Relaxed structures from a DFT study of an adlayer of Cp on Al-terminated Al3Ti(110)

They can include metastable forms and reference structures, such as a clean host or a free molecule. Learned potentials proposed many of the starting structures, and made any amorphous part.

A slab (Al88C45H45Ti24), relaxed in rev-vdW-DF2 with the first 64 atoms held:
202
Lattice="13.8447 0 0 -3.1364 13.4847 0 0 0 27.5" pbc="T T F"
Al 2.4 0.843 6
Al 9.322 0.843 6
Al 0.277 2.528 6
Al 7.2 2.528 6
Al 5.077 4.214 6
Al 11.999 4.214 6
Al 2.954 5.9 6
Al 9.877 5.9 6
Al 0.832 7.585 6
Al 7.754 7.585 6
Al -1.291 9.271 6
Al 5.631 9.271 6
Al 3.509 10.956 6
Al 10.431 10.956 6
Al 1.386 12.642 6
Al 8.309 12.642 6
Al 0 0 7.355
Ti 6.922 0 7.355
Al 4.8 1.686 7.355
Ti 11.722 1.686 7.355
Ti 2.677 3.371 7.355
Al 9.599 3.371 7.355
Al 0.554 5.057 7.355
Ti 7.477 5.057 7.355
Ti -1.568 6.742 7.355
Al 5.354 6.742 7.355
Ti 3.232 8.428 7.355
Al 10.154 8.428 7.355
Al 1.109 10.114 7.355
Ti 8.031 10.114 7.355
Ti -1.014 11.799 7.355
Al 5.909 11.799 7.355
Al 2.4 0.843 8.71
Al 9.322 0.843 8.71
Al 0.277 2.528 8.71
Al 7.2 2.528 8.71
Al 5.077 4.214 8.71
Al 11.999 4.214 8.71
Al 2.954 5.9 8.71
Al 9.877 5.9 8.71
Al 0.832 7.585 8.71
Al 7.754 7.585 8.71
Al -1.291 9.271 8.71
Al 5.631 9.271 8.71
Al 3.509 10.956 8.71
Al 10.431 10.956 8.71
Al 1.386 12.642 8.71
Al 8.309 12.642 8.71
Ti 0 0 10.066
Al 6.922 0 10.066
Ti 4.8 1.686 10.066
Al 11.722 1.686 10.066
Al 2.677 3.371 10.066
Ti 9.599 3.371 10.066
Ti 0.554 5.057 10.066
Al 7.477 5.057 10.066
Al -1.568 6.742 10.066
Ti 5.354 6.742 10.066
Al 3.232 8.428 10.066
Ti 10.154 8.428 10.066
Ti 1.109 10.114 10.066
Al 8.031 10.114 10.066
Al -1.014 11.799 10.066
Ti 5.909 11.799 10.066
Al 5.065 4.224 11.294
Al 2.403 0.843 11.397
Al 9.321 0.849 11.42
Al 0.27 2.539 11.396
Al 7.183 2.532 11.443
Al 11.986 4.222 11.406
Al 2.951 5.913 11.392
Al 9.874 5.9 11.393
Al 0.834 7.578 11.385
Al -1.304 9.252 11.445
Al 5.632 9.283 11.383
Al 10.41 10.937 11.367
Al 3.533 10.961 11.418
Al 1.391 12.635 11.354
Al 8.305 12.623 11.38
Al 7.741 7.591 11.463
Ti 6.907 0.014 12.735
Ti 11.72 1.665 12.727
Ti 2.668 3.35 12.732
Ti 7.443 5.042 12.728
Ti -0.996 11.786 12.709
Ti 3.231 8.418 12.823
Ti 7.997 10.116 12.849
Al 4.771 1.664 12.921
Al 0.533 5.011 12.947
Ti 12.238 6.726 12.861
Al 5.367 6.77 12.915
Al 10.116 8.404 12.95
Al 1.107 10.078 12.944
Al 5.891 11.833 12.9
Al 0.026 0.007 12.976
Al 9.539 3.296 12.975
Al 5.065 4.197 13.845
Al 1.375 12.635 13.949
Al 2.953 5.768 14.035
Al 0.798 7.509 14.045
Al 10.517 10.985 13.975
Al 8.346 12.702 14.029
Al 2.412 0.764 14.138
Al 0.266 2.454 14.14
Al 11.994 4.101 14.068
Al 9.763 5.795 14.054
Al 5.559 9.33 14.098
Al 3.454 11.023 14.146
Al 9.312 0.799 14.23
Al 7.08 2.396 14.288
Al 7.649 7.438 14.334
Al -1.156 9.362 14.251
H 7.814 9.994 14.839
H 12.191 7.033 14.961
H 3.353 8.425 15.104
C 8.532 10.808 15.252
C 11.654 6.138 15.402
C 2.775 7.572 15.536
H 10.098 9.302 15.742
H 4.522 2.937 15.798
H 7.067 4.131 15.791
H -0.354 5.014 15.941
C 9.778 10.337 15.879
H 4.721 12.221 15.868
H 9.006 2.273 15.956
C 12.409 5.087 16.056
H 4.444 6.183 16.099
C 10.412 6.264 16.143
C 3.381 6.415 16.14
H 9.759 7.14 16.15
C 1.459 7.72 16.121
H 6.159 7.908 16.068
H -1.946 10.413 16.075
C 4.355 11.227 16.127
H 7.038 12.289 16.129
C 9.485 1.318 16.238
C 6.761 3.172 16.25
H 0.969 8.694 16.205
C 8.027 11.828 16.158
H 11.569 2.164 16.326
C 1.999 2.44 16.344
H 2.565 3.365 16.283
C -1.103 9.748 16.318
C 5.265 10.093 16.326
H 6.347 10.231 16.302
C 2.532 1.124 16.377
C 0.581 2.344 16.411
C 7.121 7.478 16.397
H 0.387 11.449 16.401
C 1.425 0.216 16.532
H 3.585 0.885 16.525
C 5.317 3.014 16.541
H 13.09 0.552 16.643
C 0.249 0.954 16.554
H -1.628 12.622 16.631
H -0.079 3.17 16.66
C 10.788 1.615 16.844
H 6.234 5.435 16.872
C -0.056 10.596 16.914
C 3.243 11.017 16.989
C 2.458 5.894 17.095
C 1.307 6.67 17.079
C 9.941 11.023 17.12
H 2.4 11.697 17.089
H 7.696 0.312 17.22
C 11.651 4.635 17.172
C 10.443 5.318 17.204
C 6.868 6.258 17.183
H 8.143 9.378 17.155
C 8.742 0.602 17.285
H 11.618 8.037 17.332
C 7.862 8.349 17.329
C 4.66 9.267 17.313
C 8.898 11.913 17.274
C -1.453 8.799 17.39
C 7.394 3.055 17.569
H 2.655 5.043 17.745
H 0.431 6.541 17.711
H 5.084 8.356 17.731
C 3.426 9.813 17.684
H 8.449 3.233 17.761
H 10.73 10.83 17.845
C 5.153 2.758 17.882
H 11.958 3.874 17.886
H 9.646 5.197 17.932
C 10.803 1.137 18.126
H 8.738 12.56 18.129
C 0.171 10.194 18.204
C 9.544 0.475 18.39
H 4.211 2.515 18.374
C 7.452 6.381 18.415
H 2.721 9.361 18.377
C 6.439 2.809 18.52
C 8.088 7.673 18.498
C -0.684 9.069 18.493
H 11.631 1.217 18.832
H 0.865 10.651 18.909
H 7.418 5.635 19.207
H 6.135 13.473 19.326
H 8.63 8.061 19.361
H -0.716 8.531 19.441
H 6.621 2.668 19.585

A slab (Al88C45H45Ti24), relaxed in rev-vdW-DF2 with the first 64 atoms held:
202
Lattice="13.8447 0 0 -3.1364 13.4847 0 0 0 27.5" pbc="T T F"
Al 2.4 0.843 6
Al 9.322 0.843 6
Al 0.277 2.528 6
Al 7.2 2.528 6
Al 5.077 4.214 6
Al 11.999 4.214 6
Al 2.954 5.9 6
Al 9.877 5.9 6
Al 0.832 7.585 6
Al 7.754 7.585 6
Al -1.291 9.271 6
Al 5.631 9.271 6
Al 3.509 10.956 6
Al 10.431 10.956 6
Al 1.386 12.642 6
Al 8.309 12.642 6
Al 0 0 7.355
Ti 6.922 0 7.355
Al 4.8 1.686 7.355
Ti 11.722 1.686 7.355
Ti 2.677 3.371 7.355
Al 9.599 3.371 7.355
Al 0.554 5.057 7.355
Ti 7.477 5.057 7.355
Ti -1.568 6.742 7.355
Al 5.354 6.742 7.355
Ti 3.232 8.428 7.355
Al 10.154 8.428 7.355
Al 1.109 10.114 7.355
Ti 8.031 10.114 7.355
Ti -1.014 11.799 7.355
Al 5.909 11.799 7.355
Al 2.4 0.843 8.71
Al 9.322 0.843 8.71
Al 0.277 2.528 8.71
Al 7.2 2.528 8.71
Al 5.077 4.214 8.71
Al 11.999 4.214 8.71
Al 2.954 5.9 8.71
Al 9.877 5.9 8.71
Al 0.832 7.585 8.71
Al 7.754 7.585 8.71
Al -1.291 9.271 8.71
Al 5.631 9.271 8.71
Al 3.509 10.956 8.71
Al 10.431 10.956 8.71
Al 1.386 12.642 8.71
Al 8.309 12.642 8.71
Ti 0 0 10.066
Al 6.922 0 10.066
Ti 4.8 1.686 10.066
Al 11.722 1.686 10.066
Al 2.677 3.371 10.066
Ti 9.599 3.371 10.066
Ti 0.554 5.057 10.066
Al 7.477 5.057 10.066
Al -1.568 6.742 10.066
Ti 5.354 6.742 10.066
Al 3.232 8.428 10.066
Ti 10.154 8.428 10.066
Ti 1.109 10.114 10.066
Al 8.031 10.114 10.066
Al -1.014 11.799 10.066
Ti 5.909 11.799 10.066
Al -1.298 9.276 11.33
Al 5.637 9.272 11.335
Al 2.404 0.841 11.373
Al 9.327 0.83 11.389
Al 7.188 2.534 11.394
Al 5.069 4.213 11.401
Al 12.016 4.226 11.369
Al 2.943 5.881 11.373
Al 9.88 5.913 11.364
Al 0.833 7.601 11.421
Al 7.747 7.592 11.444
Al 10.419 10.945 11.391
Al 3.533 10.966 11.445
Al 8.313 12.629 11.403
Al 1.389 12.653 11.367
Al 0.29 2.528 11.452
Ti 11.72 1.684 12.727
Ti 7.463 5.048 12.716
Ti 3.25 8.438 12.705
Ti 3.791 13.477 12.716
Ti 2.683 3.378 12.85
Ti 12.269 6.749 12.837
Ti -0.991 11.797 12.805
Al 4.825 1.701 12.943
Al 9.549 3.328 12.919
Al 5.368 6.733 12.928
Al 10.117 8.402 12.934
Al 1.173 10.145 12.911
Ti 8.025 10.112 12.856
Al 0.001 0.026 12.978
Al 0.551 5.056 12.957
Al 5.888 11.807 12.972
Al 5.554 9.246 13.945
Al -1.25 9.265 13.939
Al 2.358 0.868 14.02
Al 11.906 4.14 14.014
Al 9.772 5.856 14.016
Al 3.014 6.025 14
Al 10.507 10.971 14.031
Al 1.516 12.714 14.002
Al 9.362 0.881 14.091
Al 7.211 2.546 14.123
Al 5.161 4.23 14.068
Al 8.329 12.723 14.066
Al 0.848 7.602 14.184
Al 0.185 2.582 14.307
Al 7.676 7.502 14.263
Al 3.502 10.861 14.365
H 7.954 9.925 14.947
H 2.577 3.267 14.987
H -0.825 11.58 15.137
C 3.238 4.054 15.448
C 8.611 10.742 15.392
H 0.639 10.174 15.599
C -0.325 12.476 15.568
H 1.668 5.568 15.926
C 11.759 6.645 15.903
H -1.627 7.626 15.928
H 5.346 13.166 15.93
H 6.341 1.159 16.021
H -0.326 5.293 15.996
C 2.719 5.293 16.006
C 12.445 5.419 15.971
H 10.333 9.428 15.986
H 0.988 0.113 16.131
C 2.075 0.078 16.143
C 8.549 0.751 16.142
C 10.372 6.388 16.1
H 6.131 7.664 16.063
H 2.156 8.127 16.148
C 9.863 10.409 16.066
H 6.978 12.102 16.111
C 7.332 1.567 16.243
H 4.869 2.734 16.209
C 4.395 3.713 16.233
C 11.49 4.371 16.162
C 10.208 4.984 16.232
C 0.326 9.351 16.225
H 1.683 11.683 16.152
C 8.028 11.826 16.16
C 0.987 12.513 16.153
H 1.317 2.169 16.252
H 9.624 7.146 16.328
C 7.18 7.424 16.321
C 1.07 8.099 16.305
H 6.003 10.272 16.27
H 12.848 0.729 16.445
H 11.707 3.341 16.447
H 9.275 4.466 16.412
H 6.993 5.178 16.367
C 0.325 2.571 16.49
H 4.013 12.056 16.546
C 3.854 10.969 16.561
C 5.022 10.083 16.702
C 7.317 6.075 16.889
C 13.194 1.6 16.999
C 4.161 0.097 17.088
C 2.92 0.724 17.097
C 9.491 1.305 17.051
C 3.554 5.661 17.098
H 10.51 0.956 17.188
C 7.596 2.559 17.216
C 4.549 4.702 17.243
C 9.99 11.266 17.196
C 7.772 8.308 17.341
C -0.605 9.392 17.261
H 7.776 9.393 17.319
C 8.882 12.098 17.262
H 6.896 3.322 17.545
C 0.553 7.438 17.484
H -1.301 10.206 17.451
C 0.454 3.551 17.577
H 1.198 4.339 17.613
C 4.734 9.108 17.645
C 2.92 10.484 17.577
H 5.011 0.344 17.721
H 2.63 1.555 17.737
C 8.917 2.413 17.68
H 3.421 6.543 17.721
H 0.905 6.491 17.89
H 1.977 10.942 17.86
H 10.803 11.249 17.918
H 5.32 4.721 18.007
C -0.453 8.21 18.041
H 5.395 8.307 17.963
H 8.691 12.827 18.045
C 7.945 6.155 18.104
C 12.749 2.01 18.234
C 3.444 9.369 18.19
H 9.423 3.066 18.39
C 8.23 7.542 18.382
C -0.393 3.211 18.601
H 8.231 5.32 18.744
H 11.988 1.527 18.847
H -1.058 7.94 18.906
H 2.954 8.791 18.973
H 8.726 7.916 19.278
H -0.502 3.744 19.545

A slab (Al88C50H50Ti24), relaxed in rev-vdW-DF2 with the first 64 atoms held:
212
Lattice="13.8447 0 0 -3.1364 13.4847 0 0 0 27.5" pbc="T T F"
Al 2.4 0.843 6
Al 9.322 0.843 6
Al 0.277 2.528 6
Al 7.2 2.528 6
Al 5.077 4.214 6
Al 11.999 4.214 6
Al 2.954 5.9 6
Al 9.877 5.9 6
Al 0.832 7.585 6
Al 7.754 7.585 6
Al -1.291 9.271 6
Al 5.631 9.271 6
Al 3.509 10.956 6
Al 10.431 10.956 6
Al 1.386 12.642 6
Al 8.309 12.642 6
Al 0 0 7.355
Ti 6.922 0 7.355
Al 4.8 1.686 7.355
Ti 11.722 1.686 7.355
Ti 2.677 3.371 7.355
Al 9.599 3.371 7.355
Al 0.554 5.057 7.355
Ti 7.477 5.057 7.355
Ti -1.568 6.742 7.355
Al 5.354 6.742 7.355
Ti 3.232 8.428 7.355
Al 10.154 8.428 7.355
Al 1.109 10.114 7.355
Ti 8.031 10.114 7.355
Ti -1.014 11.799 7.355
Al 5.909 11.799 7.355
Al 2.4 0.843 8.71
Al 9.322 0.843 8.71
Al 0.277 2.528 8.71
Al 7.2 2.528 8.71
Al 5.077 4.214 8.71
Al 11.999 4.214 8.71
Al 2.954 5.9 8.71
Al 9.877 5.9 8.71
Al 0.832 7.585 8.71
Al 7.754 7.585 8.71
Al -1.291 9.271 8.71
Al 5.631 9.271 8.71
Al 3.509 10.956 8.71
Al 10.431 10.956 8.71
Al 1.386 12.642 8.71
Al 8.309 12.642 8.71
Ti 0 0 10.066
Al 6.922 0 10.066
Ti 4.8 1.686 10.066
Al 11.722 1.686 10.066
Al 2.677 3.371 10.066
Ti 9.599 3.371 10.066
Ti 0.554 5.057 10.066
Al 7.477 5.057 10.066
Al -1.568 6.742 10.066
Ti 5.354 6.742 10.066
Al 3.232 8.428 10.066
Ti 10.154 8.428 10.066
Ti 1.109 10.114 10.066
Al 8.031 10.114 10.066
Al -1.014 11.799 10.066
Ti 5.909 11.799 10.066
Al 1.392 12.667 11.278
Al 2.397 0.822 11.387
Al 9.33 0.844 11.434
Al 0.28 2.525 11.433
Al 7.205 2.531 11.374
Al 5.062 4.199 11.377
Al 11.989 4.217 11.393
Al 2.944 5.901 11.396
Al 9.882 5.911 11.367
Al 0.809 7.565 11.408
Al 5.635 9.289 11.394
Al 10.414 10.945 11.371
Al 3.516 10.977 11.426
Al 8.323 12.633 11.396
Al 7.739 7.587 11.454
Al -1.315 9.266 11.457
Ti 6.953 0.033 12.691
Ti 2.669 3.348 12.696
Ti 7.446 5.033 12.724
Ti 3.22 8.433 12.737
Al 4.826 1.711 12.838
Ti 11.726 1.665 12.751
Ti 12.262 6.731 12.816
Ti 8.011 10.113 12.848
Ti -0.987 11.801 12.798
Al 0.542 5.033 12.917
Al 10.139 8.409 12.944
Al 5.911 11.833 12.9
Al 0.036 0.045 12.967
Al 9.552 3.296 12.99
Al 5.338 6.755 12.971
Al 1.062 10.052 13.021
Al 1.557 12.628 13.786
Al 9.791 5.826 14.002
Al 10.505 10.971 13.988
Al 2.485 0.895 14.053
Al 7.169 2.44 14.12
Al 11.962 4.093 14.065
Al 5.025 4.251 14.082
Al 2.941 5.763 14.124
Al 5.534 9.281 14.12
Al 8.34 12.731 14.051
Al 0.865 7.619 14.173
Al 3.437 10.888 14.153
Al 9.301 0.801 14.34
Al 0.321 2.555 14.266
Al 7.673 7.436 14.302
Al -1.24 9.241 14.338
H 7.809 9.988 14.836
H -0.384 12.017 15.162
C 8.524 10.798 15.254
H 4.687 2.622 15.355
H -1.445 6.786 15.364
H 0.636 5.968 15.513
H 7.356 4.065 15.674
C 11.699 6.018 15.72
H 3.385 7.254 15.657
C -0.417 13.024 15.674
H 10.12 9.337 15.764
H 4.92 12.155 15.817
C 9.752 10.351 15.917
H 4.924 0.163 15.982
C 5.24 3.361 15.987
H 6.372 8.053 16.011
H 1.429 1.601 16.149
C 6.733 3.252 16.1
C 10.334 6.266 16.072
C 2.727 6.483 16.117
C 1.24 6.706 16.095
H 9.862 7.244 16.102
C 4.56 11.162 16.065
C 8.002 11.846 16.119
H 6.996 12.257 16.078
H 9.018 2.195 16.166
C 12.036 4.711 16.201
H -1.765 10.468 16.233
C 0.621 2.335 16.312
C 5.402 10.016 16.323
C 9.045 1.127 16.45
H -0.789 4.353 16.359
C 7.219 7.444 16.372
C -1.202 9.538 16.44
C 0.814 13.41 16.417
H 6.841 0.571 16.465
H 6.476 10.11 16.462
H -2.478 12.697 16.518
H 5.937 5.59 16.597
H 0.789 10.591 16.565
C 3.276 10.875 16.59
H 12.82 0.853 16.728
H 2.455 11.588 16.651
C -1.448 12.969 16.718
C 9.859 5.13 16.791
H 1.951 4.069 16.918
C 10.882 4.194 16.865
C 7.792 0.569 16.991
C 13.378 1.717 17.08
C 6.636 6.281 17.061
C 4.606 9.092 17.062
C 0.069 9.95 17.06
C 9.888 11.062 17.144
C 1.127 3.41 17.179
H 8.861 5.056 17.215
C 3.312 9.585 17.174
C 4.731 3.224 17.313
H 8.458 9.111 17.329
C 8.85 11.968 17.251
H 10.831 3.232 17.361
C 7.959 8.155 17.432
C 10.021 0.895 17.519
H 11.048 1.233 17.481
H 3.678 3.073 17.549
C 6.99 3.118 17.502
C 3.072 6.309 17.492
C 0.819 6.589 17.454
H 4.966 8.154 17.476
H 10.974 8.324 17.456
C -1.877 8.758 17.504
H 2.468 9.065 17.615
C 3.628 0.112 17.737
H -0.223 6.51 17.757
H 4.095 6.252 17.865
H 10.664 10.889 17.886
C -0.904 13.31 17.926
H 7.979 3.172 17.959
H 8.681 12.638 18.086
C 8.036 -0.001 18.212
C 5.789 3.095 18.215
C 13.254 2.363 18.279
C 0.401 3.412 18.343
C 1.928 6.392 18.286
C 0.124 9.491 18.345
C 7.027 6.292 18.375
H 4.315 0.464 18.506
C 9.419 0.222 18.551
C 7.863 7.446 18.599
C -1.088 8.751 18.62
H 4.179 12.936 18.819
H -1.445 13.394 18.868
H 12.526 2.148 19.064
H 6.743 5.565 19.135
H 0.922 9.672 19.064
H 0.531 4.096 19.181
H 5.696 2.976 19.294
H 1.898 6.291 19.37
H 6.76 13.387 19.478
H 8.32 7.721 19.55
H -1.334 8.271 19.568

A slab (Al88C50H50Ti24), relaxed in rev-vdW-DF2 with the first 64 atoms held:
212
Lattice="13.8447 0 0 -3.1364 13.4847 0 0 0 27.5" pbc="T T F"
Al 2.4 0.843 6
Al 9.322 0.843 6
Al 0.277 2.528 6
Al 7.2 2.528 6
Al 5.077 4.214 6
Al 11.999 4.214 6
Al 2.954 5.9 6
Al 9.877 5.9 6
Al 0.832 7.585 6
Al 7.754 7.585 6
Al -1.291 9.271 6
Al 5.631 9.271 6
Al 3.509 10.956 6
Al 10.431 10.956 6
Al 1.386 12.642 6
Al 8.309 12.642 6
Al 0 0 7.355
Ti 6.922 0 7.355
Al 4.8 1.686 7.355
Ti 11.722 1.686 7.355
Ti 2.677 3.371 7.355
Al 9.599 3.371 7.355
Al 0.554 5.057 7.355
Ti 7.477 5.057 7.355
Ti -1.568 6.742 7.355
Al 5.354 6.742 7.355
Ti 3.232 8.428 7.355
Al 10.154 8.428 7.355
Al 1.109 10.114 7.355
Ti 8.031 10.114 7.355
Ti -1.014 11.799 7.355
Al 5.909 11.799 7.355
Al 2.4 0.843 8.71
Al 9.322 0.843 8.71
Al 0.277 2.528 8.71
Al 7.2 2.528 8.71
Al 5.077 4.214 8.71
Al 11.999 4.214 8.71
Al 2.954 5.9 8.71
Al 9.877 5.9 8.71
Al 0.832 7.585 8.71
Al 7.754 7.585 8.71
Al -1.291 9.271 8.71
Al 5.631 9.271 8.71
Al 3.509 10.956 8.71
Al 10.431 10.956 8.71
Al 1.386 12.642 8.71
Al 8.309 12.642 8.71
Ti 0 0 10.066
Al 6.922 0 10.066
Ti 4.8 1.686 10.066
Al 11.722 1.686 10.066
Al 2.677 3.371 10.066
Ti 9.599 3.371 10.066
Ti 0.554 5.057 10.066
Al 7.477 5.057 10.066
Al -1.568 6.742 10.066
Ti 5.354 6.742 10.066
Al 3.232 8.428 10.066
Ti 10.154 8.428 10.066
Ti 1.109 10.114 10.066
Al 8.031 10.114 10.066
Al -1.014 11.799 10.066
Ti 5.909 11.799 10.066
Al 7.199 2.535 11.324
Al 1.398 12.652 11.291
Al 2.403 0.821 11.406
Al 9.329 0.842 11.437
Al 0.285 2.519 11.426
Al 5.065 4.205 11.449
Al 12.006 4.213 11.353
Al 2.938 5.906 11.391
Al 9.881 5.915 11.365
Al 0.839 7.587 11.366
Al 5.633 9.284 11.39
Al 10.417 10.947 11.383
Al 3.523 10.968 11.416
Al 8.319 12.636 11.392
Al 7.738 7.588 11.46
Al -1.301 9.268 11.464
Ti 6.957 0.055 12.709
Ti 11.723 1.664 12.712
Ti 2.67 3.342 12.726
Ti 7.47 5.03 12.732
Ti 3.235 8.402 12.807
Ti 8.007 10.132 12.846
Ti -0.99 11.802 12.794
Al 4.818 1.722 12.901
Al 9.587 3.339 12.885
Al 0.549 5.008 12.947
Ti 12.262 6.724 12.857
Al 1.083 10.075 12.944
Al 5.904 11.848 12.915
Al 0.037 0.045 12.954
Al 5.358 6.694 12.974
Al 10.164 8.445 12.983
Al 1.54 12.642 13.816
Al 7.195 2.559 13.936
Al 11.97 4.087 13.991
Al 2.939 5.762 14.041
Al 9.836 5.851 14.028
Al 0.77 7.544 13.976
Al 10.471 11.01 14.024
Al 8.316 12.763 14.044
Al 2.484 0.893 14.106
Al 5.592 9.246 14.094
Al 3.513 10.992 14.117
Al 0.29 2.517 14.258
Al 5.108 4.183 14.344
Al 7.736 7.479 14.272
Al 9.389 0.982 14.375
Al -1.239 9.36 14.391
H 7.753 10.024 14.824
H 3.443 8.474 14.895
C 2.722 7.709 15.315
C 8.425 10.857 15.262
H -0.46 12.074 15.261
C -0.452 13.068 15.777
H 6.19 1.702 15.942
C 11.933 6.383 15.946
C 1.461 8.12 15.901
H 1.118 9.15 15.851
H 10.004 9.414 15.852
H 4.758 11.905 15.901
H 4.92 0.132 15.972
H 3.878 2.926 16.008
H -0.213 4.948 16.048
C 12.56 5.124 16
H -1.4 7.334 15.98
C 9.642 10.436 15.959
H 6.829 12.276 16.033
H 1.101 1.392 16.093
C 11.541 4.13 16.146
C 10.526 6.191 16.122
H 4.218 6.251 16.146
C 3.176 6.571 16.091
H 6.239 7.554 16.079
C 4.346 10.917 16.116
C 7.85 11.899 16.1
H 8.578 2.382 16.156
C 10.293 4.796 16.238
H 7.217 0.082 16.276
C 0.444 2.26 16.305
H 11.724 3.078 16.328
C 4.798 3.431 16.343
C 7.287 7.325 16.334
C 5.269 9.788 16.293
H 6.344 9.985 16.307
H -1.909 10.626 16.262
H 9.334 4.326 16.424
H 7.07 5.068 16.4
H 9.81 6.975 16.37
C 0.81 13.476 16.445
C 9.03 1.421 16.456
C -1.277 9.761 16.525
C 5.959 2.561 16.566
H -2.481 12.81 16.734
C 8.097 0.359 16.85
H 2.099 3.725 16.76
H 0.584 11.031 16.818
H 12.509 1.01 16.936
C 7.433 5.971 16.889
C -1.442 13.102 16.859
C 1.168 7.243 16.983
C 3.288 10.746 17.048
C 1.204 3.223 17.111
C 2.192 6.324 17.096
C 13.231 1.779 17.204
C -0.097 10.298 17.238
C 9.737 11.178 17.173
H 2.464 11.445 17.188
C 8.675 12.062 17.245
C 4.705 8.989 17.333
H 7.9 9.29 17.342
C 7.886 8.204 17.353
H 10.944 8.425 17.459
C 9.932 1.548 17.602
C 4.702 4.2 17.58
H 0.293 7.312 17.624
C -1.948 8.937 17.566
C 3.673 0.326 17.748
H 10.692 2.309 17.727
C 6.53 2.852 17.79
H 3.934 4.916 17.834
H 5.159 8.098 17.765
C 3.501 9.559 17.763
H 2.225 5.551 17.855
H 10.5 11.034 17.936
C 2.284 0.073 18.009
C 8.089 6.046 18.089
H 8.469 12.753 18.055
C 5.344 13.324 18.064
H 7.414 2.388 18.223
C 0.625 3.325 18.348
H 4.388 0.758 18.448
C -0.499 2.419 18.409
C 5.73 3.853 18.422
C 8.376 7.429 18.373
C 9.595 0.607 18.545
H 2.838 9.144 18.519
C -0.072 9.836 18.52
H 4.878 12.484 18.579
H 8.37 5.204 18.721
C -1.224 8.984 18.723
H 1.776 0.249 18.956
H 0.956 3.963 19.169
H 12.699 2.282 19.277
H 8.893 7.798 19.26
H 0.662 10.098 19.282
H 5.918 4.285 19.403
H 10.085 0.465 19.509
H -1.483 8.48 19.655
